Relaxed surfaces of Ca3AsN (Pnma)

Miller indices refer to the conventional cell with roughly a = 6.7 Å, b = 9.5 Å, c = 6.7 Å. A slab's termination, or an adsorbate's site, needn't be the most stable one. Unless it was free, the lattice is the bulk crystal's, which may come from another functional.

A (121) slab (16 As, 48 Ca and 16 N atoms), relaxed in r2SCAN with the first 32 atoms held:
80
Lattice="9.4751 0 0 0.0019 13.4204 0 0 0 28.2172" pbc="T T F"
Ca 7.105 6.825 12.083
N 4.736 0.041 12.431
N 9.473 0.041 12.431
Ca 2.367 0.389 12.356
As 2.281 3.446 12.382
As 7.035 3.458 12.37
N 4.737 6.751 12.431
N 9.474 6.751 12.431
As 2.438 10.045 12.492
As 7.193 10.057 12.48
Ca 7.106 13.114 12.506
Ca 2.368 6.678 12.779
Ca 4.953 1.835 13.997
Ca 9.175 4.942 13.972
Ca 4.894 8.587 13.955
Ca 0.298 11.652 13.972
Ca 5.035 5.216 14.245
Ca 9.257 8.323 14.22
Ca 4.439 11.927 14.245
Ca 9.316 1.571 14.262
Ca 2.367 3.48 15.438
As 2.297 0.113 15.725
As 7.017 0.101 15.737
Ca 7.105 10.465 15.712
N 4.736 3.407 15.786
N 9.473 3.407 15.786
As 2.454 6.713 15.835
As 7.175 6.701 15.848
N 4.737 10.117 15.786
N 9.474 10.117 15.786
Ca 2.368 9.769 15.861
Ca 7.105 3.333 16.134
Ca 9.449 1.17 7.93
Ca 4.628 5.576 7.895
Ca 9.423 7.907 7.913
Ca 4.85 12.289 7.925
Ca 2.374 10.138 8.849
N 9.46 3.093 9.048
Ca 7.125 3.612 9.01
N 4.727 3.662 9.044
Ca 2.377 3.201 9.105
As 7.046 6.745 9.112
N 0.028 9.824 9.061
N 4.732 10.372 9.059
As 2.433 0.021 9.183
As 2.327 6.788 9.2
Ca 7.116 10.056 9.222
As 7.173 13.38 9.29
Ca 4.943 1.57 10.495
Ca 0.15 5.196 10.529
Ca 4.56 8.281 10.498
Ca 0.095 11.918 10.505
Ca 9.206 1.892 11.022
Ca 4.596 4.883 11.023
Ca 0.271 8.601 11.02
Ca 4.582 11.601 11.017
Ca 4.464 1.557 17.197
Ca 0.139 5.275 17.194
Ca 5.004 8.266 17.196
Ca 0.155 11.978 17.2
Ca 0.174 1.878 17.72
Ca 4.585 4.962 17.688
Ca 9.267 8.588 17.722
Ca 4.642 11.661 17.713
As 7.039 10.199 18.928
Ca 7.094 0.102 18.995
As 2.407 3.37 19.017
As 2.301 10.137 19.034
As 7.164 3.414 19.105
Ca 2.357 6.957 19.113
N 4.707 0.334 19.156
N 0.008 6.496 19.174
Ca 7.085 6.546 19.208
N 4.75 7.065 19.169
N 0.005 13.207 19.158
Ca 2.36 0.02 19.368
Ca 4.787 2.252 20.304
Ca 0.107 4.582 20.322
Ca 4.76 8.988 20.287
Ca 9.362 11.29 20.292

A (010) slab (8 As, 24 Ca and 8 N atoms), relaxed in r2SCAN with the first 20 atoms held:
40
Lattice="6.7005 0 0 0 6.6992 0 0 0 31.8461" pbc="T T F"
Ca 4.815 1.464 12.262
Ca 5.236 4.813 12.262
N 0 0 12.456
N 3.35 3.35 12.456
Ca 1.464 1.886 12.649
Ca 1.886 5.236 12.649
As 3.338 0.111 14.832
Ca 3.615 3.308 14.832
As 0.012 3.46 14.832
Ca 6.436 6.657 14.832
Ca 1.464 1.886 17.014
Ca 1.886 5.236 17.014
N 0 0 17.208
N 3.35 3.35 17.208
Ca 4.815 1.464 17.402
Ca 5.236 4.813 17.402
Ca 0.265 0.042 19.584
As 6.688 3.239 19.584
Ca 3.086 3.392 19.584
As 3.362 6.589 19.584
Ca 1.64 1.7 7.553
Ca 1.71 5.049 7.553
N 3.332 3.334 7.758
N 0.018 6.684 7.758
Ca 4.992 1.632 7.876
Ca 5.059 4.981 7.876
As 6.694 3.293 9.951
As 3.356 6.643 9.951
Ca 0.247 0.018 10.084
Ca 3.103 3.367 10.084
Ca 4.996 1.63 21.847
Ca 5.055 4.98 21.847
N 3.344 3.331 21.993
N 0.007 6.68 21.993
Ca 1.651 1.684 22.152
Ca 1.699 5.033 22.152
As 6.626 3.339 24.013
As 3.424 6.689 24.013
Ca 3.568 3.33 24.356
Ca 6.483 6.679 24.356
